Relaxed crystal structures

CaAlC2 (C2/m), relaxed in r2SCAN+rVV10:
{"group": "C2/m", "cell": {"a": 6.152, "b": 3.538, "c": 10.125, "beta": 97.11}, "sites": [["Ca", "4i", 0.0654, 0, 0.3077], ["Al", "4i", 0.3506, 0, 0.0825], ["C", "4i", 0.3069, 0, 0.8705], ["C", "4i", 0.4272, 0, 0.4514]]}

CaAlC2 (P-31m), relaxed in r2SCAN+rVV10:
{"group": "P-31m", "cell": {"a": 6.063, "c": 9.881}, "sites": [["Ca", "2e", 0, 0, 0.2861], ["Ca", "4h", "1/3", "2/3", 0.3336], ["Al", "6k", 0.3387, 0, 0.0851], ["C", "6k", 0.3324, 0, 0.868], ["C", "6j", 0.1389, 0.8611, 0.5]]}

CaAlC2 (P21/m), relaxed in r2SCAN+rVV10:
{"group": "P2_1/m", "cell": {"a": 6.057, "b": 3.586, "c": 29.567, "beta": 93.58}, "sites": [["Ca", "2e", 0.0513, 0.75, 0.0759], ["Ca", "2e", 0.5608, 0.25, 0.057], ["Ca", "2e", 0.1076, 0.75, 0.2772], ["Ca", "2e", 0.6191, 0.25, 0.2776], ["Ca", "2e", 0.2226, 0.75, 0.3953], ["Ca", "2e", 0.7142, 0.25, 0.3953], ["Al", "2e", 0.423, 0.75, 0.2014], ["Al", "2e", 0.923, 0.25, 0.2003], ["Al", "2e", 0.7313, 0.75, 0.1437], ["Al", "2e", 0.2494, 0.25, 0.1449], ["Al", "2e", 0.9094, 0.75, 0.472], ["Al", "2e", 0.4077, 0.25, 0.4717], ["C", "2e", 0.3982, 0.75, 0.1284], ["C", "2e", 0.9015, 0.25, 0.1288], ["C", "2e", 0.7612, 0.75, 0.2171], ["C", "2e", 0.2642, 0.25, 0.2163], ["C", "2e", 0.5697, 0.75, 0.4556], ["C", "2e", 0.0684, 0.25, 0.4562], ["C", "2e", 0.1669, 0.25, 0.3363], ["C", "2e", 0.3834, 0.25, 0.3434], ["C", "2e", 0.9503, 0.25, 0.3294], ["C", "2e", 0.2636, 0.25, 0.9886], ["C", "4f", 0.1134, 0.5538, 0.9955]]}

CaAlC2 (C2/m), relaxed in r2SCAN+rVV10:
{"group": "C2/m", "cell": {"a": 14.191, "b": 3.47, "c": 5.964, "beta": 122.62}, "sites": [["Ca", "4i", 0.3709, 0, 0.604], ["Al", "4i", 0.8081, 0, 0.9679], ["C", "4i", 0.7632, 0, 0.2396], ["C", "4i", 0.9631, 0, 1.0274]]}

CaAlC2 (P21/m), relaxed in r2SCAN+rVV10:
{"group": "P2_1/m", "cell": {"a": 6.12, "b": 3.525, "c": 50.977, "beta": 93.71}, "sites": [["Ca", "2e", 0.7831, 0.75, 0.0608], ["Ca", "2e", 0.283, 0.25, 0.0608], ["Ca", "2e", 0.8489, 0.75, 0.1823], ["Ca", "2e", 0.3493, 0.25, 0.1824], ["Ca", "2e", 0.9219, 0.75, 0.3049], ["Ca", "2e", 0.4104, 0.25, 0.3032], ["Ca", "2e", 0.6247, 0.75, 0.369], ["Ca", "2e", 0.7308, 0.75, 0.4436], ["Ca", "2e", 0.1332, 0.25, 0.3957], ["Ca", "2e", 0.261, 0.25, 0.4783], ["Al", "2e", 0.0922, 0.75, 0.0164], ["Al", "2e", 0.5922, 0.25, 0.0164], ["Al", "2e", 0.4738, 0.75, 0.1052], ["Al", "2e", 0.9739, 0.25, 0.1052], ["Al", "2e", 0.1584, 0.75, 0.1379], ["Al", "2e", 0.6583, 0.25, 0.1379], ["Al", "2e", 0.5411, 0.75, 0.2269], ["Al", "2e", 1.0388, 0.25, 0.2268], ["Al", "2e", 0.2243, 0.75, 0.2593], ["Al", "2e", 0.7247, 0.25, 0.2597], ["C", "2e", 0.4304, 0.75, 0.0256], ["C", "2e", 0.9304, 0.25, 0.0256], ["C", "2e", 0.1357, 0.75, 0.096], ["C", "2e", 0.6357, 0.25, 0.096], ["C", "2e", 0.4965, 0.75, 0.1472], ["C", "2e", 0.9966, 0.25, 0.1472], ["C", "2e", 0.2014, 0.75, 0.2176], ["C", "2e", 0.702, 0.25, 0.2175], ["C", "2e", 0.5626, 0.75, 0.2686], ["C", "2e", 1.0626, 0.25, 0.269], ["C", "2e", 0.7497, 0.25, 0.3316], ["C", "2e", 0.8741, 0.25, 0.352], ["C", "2e", 0.5357, 0.25, 0.4034], ["C", "2e", 0.7394, 0.25, 0.4067], ["C", "2e", 0.6628, 0.25, 0.4833], ["C", "2e", 0.8625, 0.25, 0.48], ["C", "2e", 0.2797, 0.75, 0.3345], ["C", "2e", 0.2245, 0.75, 0.3577], ["C", "2e", 0.1248, 0.75, 0.4345], ["C", "2e", 0.322, 0.75, 0.4423]]}

CaAlC2 (P1), relaxed in r2SCAN+rVV10:
{"group": "P1", "cell": {"a": 5.992, "b": 3.576, "c": 29.416, "alpha": 92.17, "beta": 92.35, "gamma": 90.77}, "sites": [["Ca", "1a", 0.0123, 0.073, 0.1046], ["Ca", "1a", 0.5171, 0.5239, 0.1078], ["Ca", "1a", 0.1759, 0.2995, 0.2345], ["Ca", "1a", 0.6561, 0.0236, 0.208], ["Ca", "1a", 0.8164, 0.2474, 0.3376], ["Ca", "1a", 0.3139, 0.7957, 0.3348], ["Ca", "1a", 0.854, 0.3556, 0.5472], ["Ca", "1a", 0.3525, 0.8542, 0.5471], ["Ca", "1a", 0.891, 0.4203, 0.7503], ["Ca", "1a", 0.3805, 0.9462, 0.7689], ["Ca", "1a", 0.9753, 0.9636, 0.9031], ["Ca", "1a", 0.4851, 0.4689, 0.8843], ["Al", "1a", 0.334, 0.0072, 0.0296], ["Al", "1a", 0.8318, 0.5152, 0.0286], ["Al", "1a", 0.648, 0.9929, 0.9714], ["Al", "1a", 0.1654, 0.4892, 0.9728], ["Al", "1a", 0.1738, 0.3265, 0.4701], ["Al", "1a", 0.6726, 0.83, 0.4701], ["Al", "1a", 0.4966, 0.3125, 0.4134], ["Al", "1a", -0.0024, 0.8041, 0.4132], ["Al", "1a", 0.2177, 0.4032, 0.6818], ["Al", "1a", 0.7015, 0.8992, 0.6806], ["Al", "1a", 0.533, 0.3805, 0.6236], ["Al", "1a", 0.0337, 0.8829, 0.6248], ["C", "1a", 0.6702, 0.0157, 0.0456], ["C", "1a", 0.1736, 0.5117, 0.0445], ["C", "1a", 0.3157, 0.9867, 0.956], ["C", "1a", 0.8186, 0.4875, 0.9566], ["C", "1a", 0.5116, 0.3331, 0.4864], ["C", "1a", 0.0123, 0.8308, 0.4859], ["C", "1a", 0.1594, 0.3037, 0.3966], ["C", "1a", 0.6571, 0.8077, 0.398], ["C", "1a", 0.5509, 0.403, 0.697], ["C", "1a", 0.0472, 0.9063, 0.697], ["C", "1a", 0.195, 0.3785, 0.6084], ["C", "1a", 0.6939, 0.8772, 0.6081], ["C", "1a", 0.0765, 0.6687, 0.1667], ["C", "1a", 0.8667, 0.5402, 0.1612], ["C", "1a", 0.2835, 0.8062, 0.1697], ["C", "1a", 0.7554, 0.6544, 0.2756], ["C", "1a", 0.9652, 0.7826, 0.2811], ["C", "1a", 0.5481, 0.5184, 0.2726], ["C", "1a", 0.2003, 0.467, 0.8148], ["C", "1a", 0.0475, 0.771, 0.8213], ["C", "1a", 0.0494, 0.1641, 0.823], ["C", "1a", 0.6663, 0.9644, 0.8386], ["C", "1a", 0.8172, 0.6617, 0.8304], ["C", "1a", 0.8194, 0.2698, 0.8322]]}

CaAlC2 (P-1), relaxed in r2SCAN+rVV10:
{"group": "P-1", "cell": {"a": 5.955, "b": 3.577, "c": 29.568, "alpha": 89.03, "beta": 87.74, "gamma": 90.44}, "sites": [["Ca", "2i", 0.9758, 0.9864, 0.1048], ["Ca", "2i", 0.4753, 0.4872, 0.1047], ["Ca", "2i", 0.9283, 0.9918, 0.3133], ["Ca", "2i", 0.4275, 0.4489, 0.3157], ["Ca", "2i", 1.0161, 0.2474, 0.4483], ["Ca", "2i", 0.5308, 0.8893, 0.414], ["Al", "2i", 0.3264, 0.9964, 0.0282], ["Al", "2i", 0.8264, 0.4963, 0.0282], ["Al", "2i", 0.6241, 0.9786, 0.1815], ["Al", "2i", 0.1248, 0.4757, 0.1816], ["Al", "2i", 0.2779, 0.9669, 0.2379], ["Al", "2i", 0.7765, 0.4741, 0.2382], ["C", "2i", 0.6596, 0.9933, 0.0442], ["C", "2i", 0.1595, 0.4934, 0.0443], ["C", "2i", 0.2916, 0.9794, 0.1656], ["C", "2i", 0.7908, 0.481, 0.1661], ["C", "2i", 0.6089, 0.9678, 0.2549], ["C", "2i", 0.1116, 0.4651, 0.2537], ["C", "2i", 0.9625, 0.5535, 0.3752], ["C", "2i", 0.7541, 0.4327, 0.3688], ["C", "2i", 0.1688, 0.6834, 0.3806], ["C", "2i", 0.7664, 0.7544, 0.4822], ["C", "2i", 0.6146, 0.4488, 0.4928], ["C", "2i", 0.6165, 0.0558, 0.4942]]}

CaAlC2 (P1), relaxed in r2SCAN+rVV10:
{"group": "P1", "cell": {"a": 5.861, "b": 3.528, "c": 40.97, "alpha": 90.32, "beta": 88.17, "gamma": 92.72}, "sites": [["Ca", "1a", 0.984, 0.044, 0.0756], ["Ca", "1a", 0.4848, 0.4714, 0.0817], ["Ca", "1a", 0.1323, 0.3027, 0.1701], ["Ca", "1a", 0.7948, 0.2387, 0.2514], ["Ca", "1a", 0.4586, 0.1636, 0.3336], ["Ca", "1a", 0.1218, 0.0901, 0.4153], ["Ca", "1a", 0.7896, 0.006, 0.4979], ["Ca", "1a", 0.631, 0.9743, 0.1526], ["Ca", "1a", 0.2989, 0.89, 0.2352], ["Ca", "1a", 0.962, 0.8165, 0.3169], ["Ca", "1a", 0.6258, 0.7414, 0.399], ["Ca", "1a", 0.2884, 0.6774, 0.4804], ["Ca", "1a", 0.4369, 0.9368, 0.5749], ["Ca", "1a", 0.9363, 0.5098, 0.5687], ["Ca", "1a", 0.028, 0.9803, 0.9259], ["Ca", "1a", 0.5269, 0.4818, 0.9258], ["Al", "1a", 0.3363, -0.0064, 0.0228], ["Al", "1a", 0.8308, 0.5026, 0.0226], ["Al", "1a", 0.6788, 0.9915, 0.9813], ["Al", "1a", 0.1802, 0.4885, 0.9816], ["Al", "1a", 0.7407, 0.9917, 0.6705], ["Al", "1a", 0.2395, 0.4943, 0.6699], ["Al", "1a", 0.0843, 0.9876, 0.6275], ["Al", "1a", 0.5905, 0.4781, 0.6276], ["Al", "1a", 0.0631, 0.9943, 0.725], ["Al", "1a", 0.5624, 0.4929, 0.725], ["Al", "1a", 0.3998, 0.9615, 0.7731], ["Al", "1a", 0.8997, 0.4616, 0.773], ["Al", "1a", 0.3755, 0.9717, 0.8704], ["Al", "1a", 0.8756, 0.4716, 0.8704], ["Al", "1a", 0.7224, 0.9623, 0.8279], ["Al", "1a", 0.2223, 0.4623, 0.8279], ["C", "1a", 0.6671, -0.0065, 0.0346], ["C", "1a", 0.169, 0.4908, 0.0336], ["C", "1a", 0.3459, 0.9941, 0.9697], ["C", "1a", 0.845, 0.4963, 0.9701], ["C", "1a", 0.0764, 0.9852, 0.6784], ["C", "1a", 0.5769, 0.4834, 0.6783], ["C", "1a", 0.7537, 0.9872, 0.616], ["C", "1a", 0.2521, 0.49, 0.617], ["C", "1a", 0.7308, 0.978, 0.749], ["C", "1a", 0.2316, 0.4773, 0.7491], ["C", "1a", 0.7097, 0.9665, 0.8816], ["C", "1a", 0.2095, 0.4667, 0.8816], ["C", "1a", 0.3858, 0.971, 0.8197], ["C", "1a", 0.8858, 0.471, 0.8196], ["C", "1a", 0.0563, 0.6669, 0.1213], ["C", "1a", 0.2627, 0.8359, 0.1233], ["C", "1a", 0.8472, 0.5105, 0.118], ["C", "1a", 0.7156, 0.6035, 0.2021], ["C", "1a", 0.9222, 0.7683, 0.2058], ["C", "1a", 0.5095, 0.4358, 0.1989], ["C", "1a", 0.3785, 0.5267, 0.2843], ["C", "1a", 0.5843, 0.6953, 0.2877], ["C", "1a", 0.1727, 0.3586, 0.2808], ["C", "1a", 0.0421, 0.4534, 0.3661], ["C", "1a", 0.248, 0.6215, 0.3696], ["C", "1a", 0.8363, 0.2848, 0.3627], ["C", "1a", 0.7051, 0.3767, 0.4483], ["C", "1a", 0.9112, 0.5444, 0.4516], ["C", "1a", 0.4985, 0.2118, 0.4447], ["C", "1a", 0.3645, 0.3132, 0.5291], ["C", "1a", 0.5736, 0.4699, 0.5324], ["C", "1a", 0.1581, 0.1441, 0.5272]]}

CaAlC2 (P-1), relaxed in r2SCAN+rVV10:
{"group": "P-1", "cell": {"a": 9.279, "b": 6.007, "c": 10.278, "alpha": 103.94, "beta": 77.04, "gamma": 130.67}, "sites": [["Ca", "2i", -0.0352, 0.0864, 0.2949], ["Ca", "2i", 0.1922, 0.8307, 0.3118], ["Ca", "2i", 0.451, 0.5813, 0.3271], ["Ca", "2i", 0.7151, 0.3461, 0.3228], ["Al", "2i", 0.2449, 0.4475, 0.0839], ["Al", "2i", 0.4891, 0.1905, 0.0873], ["Al", "2i", 0.7334, 0.9372, 0.0862], ["Al", "2i", -0.0134, 0.6872, 0.0816], ["C", "2i", 0.2338, 0.1194, 0.1306], ["C", "2i", 0.4829, 0.8727, 0.1339], ["C", "2i", 0.7327, 0.6177, 0.1289], ["C", "2i", -0.0166, 0.3714, 0.1327], ["C", "2i", 0.0897, 0.1525, 0.5157], ["C", "2i", 0.262, 0.2017, 0.5156], ["C", "2i", 0.5763, 0.0254, 0.517], ["C", "2i", 0.7123, -0.007, 0.46]]}
